Relaxed point defects in Hf6C5N (C2/m)

Each is one defect in a periodic cell, named by the atoms that it adds and removes. Nearby atoms may have rearranged, and its site needn't be the most stable one. Unless it was free, the lattice is the bulk crystal's, which may come from another functional.

Mg in place of one Hf atom (C30Hf35MgN6), relaxed in r2SCAN:
72
Lattice="0 9.8078 0 -6.6071 -4.9039 -5.3389 -3.7711 0 10.6769" pbc="T T T"
Mg -5.667 -3.262 -4.012
Hf -5.661 -0.022 -4.012
Hf -5.666 3.286 -4.006
N -7.542 -0.007 -2.671
C -4.717 1.641 -2.667
C -7.544 3.27 -2.671
C -4.7 -1.609 -2.642
N -4.696 4.865 -2.636
Hf -6.594 -1.652 -1.356
Hf -3.791 6.541 -1.356
Hf -3.775 -0.003 -1.329
Hf -6.596 1.638 -1.333
Hf -3.768 3.266 -1.331
Hf -6.602 4.916 -1.348
C -5.662 -3.27 -0.007
C -8.493 -1.632 0.005
C -5.661 0.002 0.004
C -8.491 1.634 -0.003
C -2.817 1.633 0.012
C -5.659 3.268 0.004
C -8.493 4.902 0.005
C -2.832 4.906 0.001
C -0.002 6.539 -0.002
C -2.83 8.173 0.003
Hf -7.55 -3.266 1.332
Hf -4.716 -1.636 1.327
Hf -7.543 -0.004 1.325
Hf -1.854 0.011 1.325
Hf -4.714 1.637 1.335
Hf -7.55 3.271 1.332
Hf -1.86 3.255 1.333
Hf -4.704 4.901 1.321
Hf -1.887 6.544 1.322
C -9.436 -3.265 2.678
C -6.603 -1.637 2.664
N -3.778 -0.001 2.674
C -6.606 1.639 2.672
C -0.978 1.636 2.701
C -3.777 3.267 2.673
N -6.604 4.902 2.664
C -3.767 6.543 2.664
Hf -8.497 -1.653 4.027
Hf -5.669 -0.002 4.014
Hf -8.497 1.638 4.007
Hf -2.825 1.639 4.007
Hf -5.662 3.268 4.008
Hf -8.508 4.915 4.035
Hf -2.832 4.902 4.01
Hf -5.66 6.541 4.005
Hf -2.824 8.173 4.004
C -4.715 -1.632 5.336
C -7.554 -0.006 5.34
C -4.723 1.634 5.344
C -7.553 3.274 5.339
C -4.714 4.902 5.336
C -7.512 6.535 5.31
Hf -6.633 -1.654 6.667
Hf -3.774 -0.002 6.67
Hf -6.608 1.637 6.68
Hf -3.78 3.269 6.675
Hf -6.625 4.914 6.664
Hf -3.778 6.543 6.667
N -5.661 0 8.003
C -5.662 3.264 8.004
N -2.831 4.908 8.001
C -5.671 6.542 7.997
C -2.83 8.167 8.003
Hf -4.724 4.907 9.348
Hf -4.718 8.174 9.344
Hf -4.695 1.643 9.371
C -3.793 3.309 10.646
C -3.789 9.776 10.652
